Relaxed structures from a DFT study of a neutral Sb atom on As's site in clean GaAs(001)-c(4×4)α

They can include metastable forms and reference structures, such as a clean host or a free molecule. Learned potentials proposed many of the starting structures, and made any amorphous part.

A slab (As58Ga51H12Sb), relaxed in r2SCAN+rVV10 with the first 28 atoms held:
122
Lattice="11.2954 0 0 0 11.2954 0 0 0 32.5" pbc="T T F"
H 3.413 0.589 6
H 9.061 0.589 6
H 5.058 2.235 6
H 10.706 2.235 6
H 0.589 3.413 6
H 6.237 3.413 6
H 3.413 6.237 6
H 9.061 6.237 6
H 5.058 7.882 6
H 10.706 7.882 6
H 0.589 9.061 6
H 6.237 9.061 6
As 4.236 1.412 6.994
As 9.883 1.412 6.994
As 1.412 4.236 6.994
As 7.06 4.236 6.994
As 4.236 7.06 6.994
As 9.883 7.06 6.994
As 1.412 9.883 6.994
As 7.06 9.883 6.994
Ga 0 0 8.406
Ga 5.648 0 8.406
Ga 2.824 2.824 8.406
Ga 8.472 2.824 8.406
Ga 0 5.648 8.406
Ga 5.648 5.648 8.406
Ga 2.824 8.472 8.406
Ga 8.472 8.472 8.406
As 1.421 1.373 9.819
As 7.071 1.373 9.824
As 4.197 4.246 9.824
As 9.845 4.247 9.804
As 1.423 7.021 9.824
As 7.071 7.022 9.817
As 4.196 9.896 9.804
As 9.845 9.894 9.825
Ga 5.609 2.786 11.208
Ga 11.242 2.785 11.187
Ga 5.611 8.45 11.184
Ga 11.259 8.433 11.21
Ga 2.75 5.572 11.274
Ga 8.411 5.575 11.252
Ga 2.746 11.205 11.253
Ga 8.397 11.223 11.277
As 4.188 1.336 12.609
As 9.84 1.37 12.635
As 4.194 7.045 12.607
As 9.835 7.013 12.631
As 1.315 4.166 12.654
As 7.02 4.174 12.654
As 1.347 9.819 12.679
As 6.99 9.813 12.674
Ga 2.702 2.685 13.997
Ga 5.662 5.683 13.999
Ga 8.434 2.77 14.077
Ga 11.221 5.597 14.074
Ga 2.786 8.418 14.076
Ga 8.435 8.419 14.07
Ga 5.581 11.238 14.073
Ga 11.226 11.245 14.076
As 1.342 1.336 15.502
As 7.035 1.326 15.473
Sb 4.178 4.188 15.484
As 9.824 4.189 15.511
As 1.332 7.029 15.473
As 7.034 7.028 15.501
As 4.182 9.831 15.511
As 9.824 9.832 15.481
Ga 11.245 2.776 16.924
Ga 8.41 5.596 16.938
Ga 5.602 8.416 16.929
Ga 11.235 8.434 16.891
Ga 2.769 11.241 16.932
Ga 8.427 11.23 16.9
Ga 5.673 2.685 16.957
Ga 2.677 5.668 16.968
As 9.831 1.34 18.322
As 4.152 7.02 18.346
As 9.847 7.024 18.332
As 1.337 9.829 18.329
As 7.02 9.845 18.34
As 4.199 1.347 18.355
As 1.342 4.197 18.364
As 7.016 4.151 18.352
Ga 5.515 5.519 19.718
Ga 8.473 8.471 19.748
Ga 8.438 2.748 19.754
Ga 2.783 2.781 19.757
Ga 11.235 5.612 19.775
Ga 2.75 8.437 19.754
Ga 5.608 11.24 19.774
Ga 11.225 11.229 19.767
As 6.983 6.982 20.991
As 1.363 1.363 21.129
As 9.895 4.112 21.146
As 4.11 9.897 21.146
As 7.031 1.357 21.202
As 1.357 7.031 21.202
As 4.152 4.154 21.263
As 9.853 9.855 21.268
Ga 5.539 8.369 22.347
Ga 8.366 5.538 22.35
Ga 2.737 0.047 22.646
Ga 0.047 2.739 22.645
Ga 8.565 0.144 22.691
Ga 5.526 2.63 22.653
Ga 2.628 5.526 22.654
Ga 0.144 8.566 22.69
As 9.754 6.989 23.779
As 6.987 9.756 23.779
As 7.023 4.194 23.994
As 4.195 7.025 23.99
As 10.077 1.289 24.234
As 4.126 1.355 24.199
As 1.354 4.127 24.2
As 1.287 10.077 24.236
Ga 9.236 3.475 24.663
Ga 6.397 6.398 24.69
Ga 3.475 9.237 24.662
As 10.781 5.316 25.319
As 8.091 8.092 25.292
As 5.315 10.782 25.319

A slab (As58Ga51H12Sb), relaxed in r2SCAN+rVV10 with the first 28 atoms held:
122
Lattice="11.2954 0 0 0 11.2954 0 0 0 32.5" pbc="T T F"
H 3.413 0.589 6
H 9.061 0.589 6
H 5.058 2.235 6
H 10.706 2.235 6
H 0.589 3.413 6
H 6.237 3.413 6
H 3.413 6.237 6
H 9.061 6.237 6
H 5.058 7.882 6
H 10.706 7.882 6
H 0.589 9.061 6
H 6.237 9.061 6
As 4.236 1.412 6.994
As 9.883 1.412 6.994
As 1.412 4.236 6.994
As 7.06 4.236 6.994
As 4.236 7.06 6.994
As 9.883 7.06 6.994
As 1.412 9.883 6.994
As 7.06 9.883 6.994
Ga 0 0 8.406
Ga 5.648 0 8.406
Ga 2.824 2.824 8.406
Ga 8.472 2.824 8.406
Ga 0 5.648 8.406
Ga 5.648 5.648 8.406
Ga 2.824 8.472 8.406
Ga 8.472 8.472 8.406
As 1.423 1.373 9.82
As 7.069 1.373 9.822
As 4.197 4.247 9.809
As 9.845 4.246 9.819
As 1.423 7.023 9.822
As 7.07 7.02 9.819
As 4.197 9.894 9.821
As 9.844 9.896 9.808
Ga 5.594 2.784 11.193
Ga 11.256 2.787 11.201
Ga 5.61 8.432 11.202
Ga 11.26 8.451 11.193
Ga 2.764 5.576 11.26
Ga 8.397 5.571 11.265
Ga 2.749 11.222 11.27
Ga 8.395 11.206 11.26
As 9.841 1.345 12.611
As 4.187 1.362 12.633
As 4.195 7.018 12.633
As 9.834 7.039 12.604
As 1.365 4.169 12.654
As 6.97 4.171 12.653
As 1.35 9.821 12.679
As 6.988 9.811 12.675
Ga 8.359 2.695 14
Ga 0 5.674 13.997
Ga 2.778 2.761 14.072
Ga 5.587 5.605 14.075
Ga 2.798 8.427 14.075
Ga 8.423 8.409 14.071
Ga 5.569 11.23 14.073
Ga 11.238 11.253 14.077
As 1.388 1.336 15.503
As 6.988 1.328 15.473
As 4.178 4.186 15.479
Sb 9.823 4.191 15.518
As 1.38 7.028 15.473
As 6.987 7.027 15.503
As 4.182 9.831 15.514
As 9.825 9.832 15.477
Ga 5.594 2.764 16.879
Ga 2.758 5.589 16.888
Ga 5.592 8.425 16.932
Ga 11.245 8.426 16.885
Ga 2.779 11.232 16.936
Ga 8.418 11.238 16.894
Ga 0.03 2.699 17.003
Ga 8.33 5.676 17.022
As 9.833 1.309 18.346
As 4.199 1.376 18.33
As 4.154 6.99 18.319
As 1.334 9.827 18.327
As 7.023 9.848 18.338
As 1.401 4.194 18.363
As 6.958 4.155 18.352
As 9.847 7.054 18.357
Ga 8.421 2.749 19.73
Ga 5.497 5.52 19.742
Ga 2.748 8.415 19.728
Ga 5.611 11.26 19.75
Ga 2.802 2.779 19.777
Ga 11.254 5.611 19.753
Ga 8.478 8.494 19.771
Ga 11.223 11.207 19.79
As 6.985 6.987 20.992
As 1.365 1.361 21.131
As 9.895 4.111 21.112
As 4.111 9.896 21.108
As 7.03 1.362 21.198
As 1.36 7.028 21.198
As 4.152 4.153 21.293
As 9.854 9.855 21.301
Ga 8.379 5.538 22.337
Ga 5.538 8.383 22.335
Ga 2.744 0.033 22.633
Ga 0.037 2.742 22.633
Ga 8.56 0.155 22.699
Ga 5.535 2.629 22.663
Ga 2.621 5.528 22.663
Ga 0.151 8.556 22.699
As 9.76 6.982 23.78
As 6.984 9.762 23.778
As 7.036 4.197 23.985
As 4.196 7.034 23.979
As 4.128 1.343 24.191
As 10.077 1.297 24.234
As 1.341 4.126 24.197
As 1.295 10.075 24.233
Ga 9.24 3.48 24.677
Ga 6.398 6.4 24.672
Ga 3.479 9.239 24.673
As 10.782 5.319 25.33
As 8.09 8.092 25.281
As 5.319 10.783 25.326

A slab (As58Ga51H12Sb), relaxed in r2SCAN+rVV10 with the first 28 atoms held:
122
Lattice="11.2954 0 0 0 11.2954 0 0 0 32.5" pbc="T T F"
H 3.413 0.589 6
H 9.061 0.589 6
H 5.058 2.235 6
H 10.706 2.235 6
H 0.589 3.413 6
H 6.237 3.413 6
H 3.413 6.237 6
H 9.061 6.237 6
H 5.058 7.882 6
H 10.706 7.882 6
H 0.589 9.061 6
H 6.237 9.061 6
As 4.236 1.412 6.994
As 9.883 1.412 6.994
As 1.412 4.236 6.994
As 7.06 4.236 6.994
As 4.236 7.06 6.994
As 9.883 7.06 6.994
As 1.412 9.883 6.994
As 7.06 9.883 6.994
Ga 0 0 8.406
Ga 5.648 0 8.406
Ga 2.824 2.824 8.406
Ga 8.472 2.824 8.406
Ga 0 5.648 8.406
Ga 5.648 5.648 8.406
Ga 2.824 8.472 8.406
Ga 8.472 8.472 8.406
As 1.424 1.372 9.804
As 7.071 1.373 9.823
As 4.197 4.246 9.825
As 9.846 4.247 9.818
As 1.423 7.021 9.825
As 7.071 7.02 9.803
As 4.196 9.893 9.819
As 9.845 9.895 9.825
Ga 5.612 2.783 11.208
Ga 11.275 2.787 11.186
Ga 5.609 8.416 11.185
Ga 11.258 8.435 11.211
Ga 2.75 5.573 11.276
Ga 8.398 5.588 11.252
Ga 2.733 11.218 11.253
Ga 8.396 11.224 11.275
As 4.163 1.361 12.609
As 9.869 1.371 12.61
As 4.193 7.016 12.633
As 9.835 7.013 12.631
As 1.342 4.168 12.677
As 6.998 4.197 12.654
As 1.348 9.819 12.679
As 6.989 9.786 12.65
Ga 8.51 2.844 14.001
Ga 5.506 11.165 13.998
Ga 2.774 2.759 14.071
Ga 5.59 5.608 14.075
Ga 11.236 5.61 14.073
Ga 2.775 8.403 14.075
Ga 8.422 8.404 14.072
Ga 11.242 11.256 14.077
Sb 7.013 1.348 15.475
As 1.366 1.359 15.502
As 4.154 4.209 15.479
As 9.848 4.213 15.513
As 1.358 7.004 15.476
As 7.011 7.003 15.501
As 4.16 9.806 15.513
As 9.849 9.807 15.479
Ga 11.252 2.773 16.924
Ga 2.746 5.601 16.893
Ga 8.406 5.6 16.939
Ga 5.606 8.41 16.93
Ga 11.258 8.411 16.89
Ga 2.766 11.244 16.932
Ga 5.52 2.837 16.955
Ga 8.494 11.163 16.974
As 9.86 1.335 18.347
As 1.371 4.194 18.339
As 4.157 6.992 18.321
As 9.848 7.023 18.333
As 1.337 9.828 18.328
As 4.171 1.376 18.355
As 6.986 4.18 18.352
As 7.025 9.817 18.366
Ga 8.417 2.744 19.731
Ga 5.52 5.54 19.742
Ga 2.752 8.418 19.729
Ga 2.765 2.779 19.778
Ga 11.253 5.609 19.752
Ga 8.478 8.454 19.774
Ga 11.244 11.226 19.791
Ga 5.612 11.26 19.753
As 6.987 6.984 21.025
As 9.894 4.108 21.115
As 4.111 9.897 21.113
As 1.364 1.362 21.157
As 7.03 1.36 21.199
As 1.362 7.028 21.195
As 4.151 4.155 21.269
As 9.858 9.852 21.279
Ga 5.536 8.39 22.348
Ga 8.38 5.524 22.352
Ga 2.751 0.033 22.644
Ga 0.029 2.743 22.644
Ga 8.563 0.146 22.693
Ga 5.527 2.631 22.655
Ga 2.627 5.528 22.657
Ga 0.152 8.559 22.693
As 9.762 6.982 23.781
As 6.986 9.764 23.786
As 7.029 4.189 23.996
As 4.194 7.034 23.985
As 4.132 1.347 24.197
As 10.072 1.291 24.238
As 1.344 4.128 24.195
As 1.295 10.073 24.236
Ga 9.236 3.475 24.683
Ga 6.398 6.399 24.672
Ga 3.48 9.239 24.682
As 10.784 5.318 25.331
As 8.092 8.088 25.283
As 5.322 10.787 25.334

A slab (As58Ga51H12Sb), relaxed in r2SCAN+rVV10 with the first 28 atoms held:
122
Lattice="11.2954 0 0 0 11.2954 0 0 0 32.5" pbc="T T F"
H 3.413 0.589 6
H 9.061 0.589 6
H 5.058 2.235 6
H 10.706 2.235 6
H 0.589 3.413 6
H 6.237 3.413 6
H 3.413 6.237 6
H 9.061 6.237 6
H 5.058 7.882 6
H 10.706 7.882 6
H 0.589 9.061 6
H 6.237 9.061 6
As 4.236 1.412 6.994
As 9.883 1.412 6.994
As 1.412 4.236 6.994
As 7.06 4.236 6.994
As 4.236 7.06 6.994
As 9.883 7.06 6.994
As 1.412 9.883 6.994
As 7.06 9.883 6.994
Ga 0 0 8.406
Ga 5.648 0 8.406
Ga 2.824 2.824 8.406
Ga 8.472 2.824 8.406
Ga 0 5.648 8.406
Ga 5.648 5.648 8.406
Ga 2.824 8.472 8.406
Ga 8.472 8.472 8.406
As 1.423 1.373 9.819
As 7.072 1.372 9.807
As 4.199 4.247 9.823
As 9.845 4.246 9.82
As 1.424 7.021 9.808
As 7.07 7.02 9.82
As 4.197 9.894 9.82
As 9.845 9.893 9.823
Ga 5.627 2.786 11.193
Ga 11.259 2.784 11.201
Ga 5.608 8.433 11.202
Ga 11.258 8.418 11.194
Ga 2.75 5.589 11.26
Ga 8.397 5.572 11.268
Ga 2.748 11.222 11.267
Ga 8.382 11.219 11.26
As 4.217 1.362 12.607
As 9.816 1.37 12.611
As 4.195 7.019 12.634
As 9.834 7.01 12.631
As 1.342 4.192 12.654
As 6.997 4.173 12.677
As 1.349 9.794 12.655
As 6.989 9.811 12.675
Ga 2.853 2.832 13.994
Ga 11.165 11.182 14.001
Ga 8.43 2.769 14.076
Ga 5.601 5.618 14.073
Ga 11.225 5.6 14.074
Ga 2.786 8.413 14.077
Ga 8.412 8.394 14.07
Ga 5.584 11.241 14.074
As 7.011 1.35 15.473
Sb 1.368 1.358 15.507
As 4.202 4.208 15.479
As 9.801 4.212 15.513
As 1.357 7.004 15.473
As 7.011 7.003 15.503
As 4.207 9.807 15.514
As 9.802 9.808 15.478
Ga 5.599 2.76 16.879
Ga 2.755 5.592 16.888
Ga 8.397 5.608 16.942
Ga 5.616 8.402 16.933
Ga 11.249 8.42 16.886
Ga 8.415 11.242 16.894
Ga 11.174 2.85 17.004
Ga 2.846 11.166 17.014
As 9.803 1.34 18.345
As 6.987 4.151 18.326
As 4.155 6.989 18.319
As 9.85 7.025 18.332
As 7.025 9.846 18.339
As 4.227 1.373 18.356
As 1.371 4.223 18.363
As 1.338 9.798 18.353
Ga 5.517 5.518 19.717
Ga 8.479 8.475 19.748
Ga 8.4 2.746 19.753
Ga 2.781 2.777 19.757
Ga 11.257 5.631 19.774
Ga 2.75 8.395 19.753
Ga 11.226 11.227 19.768
Ga 5.63 11.258 19.774
As 6.987 6.984 20.988
As 1.363 1.361 21.127
As 9.893 4.114 21.115
As 4.114 9.893 21.115
As 7.029 1.359 21.228
As 1.362 7.026 21.228
As 4.152 4.151 21.264
As 9.856 9.855 21.273
Ga 8.377 5.539 22.339
Ga 5.543 8.377 22.337
Ga 2.742 0.034 22.632
Ga 0.037 2.742 22.631
Ga 8.572 0.144 22.701
Ga 5.517 2.631 22.664
Ga 2.632 5.514 22.666
Ga 0.147 8.571 22.7
As 9.758 6.988 23.778
As 6.989 9.757 23.779
As 7.03 4.197 23.983
As 4.2 7.029 23.98
As 4.117 1.346 24.196
As 10.086 1.291 24.235
As 1.347 4.114 24.199
As 1.292 10.084 24.237
Ga 9.238 3.475 24.665
Ga 6.4 6.399 24.682
Ga 3.477 9.236 24.665
As 10.783 5.315 25.32
As 8.092 8.09 25.289
As 5.316 10.782 25.319
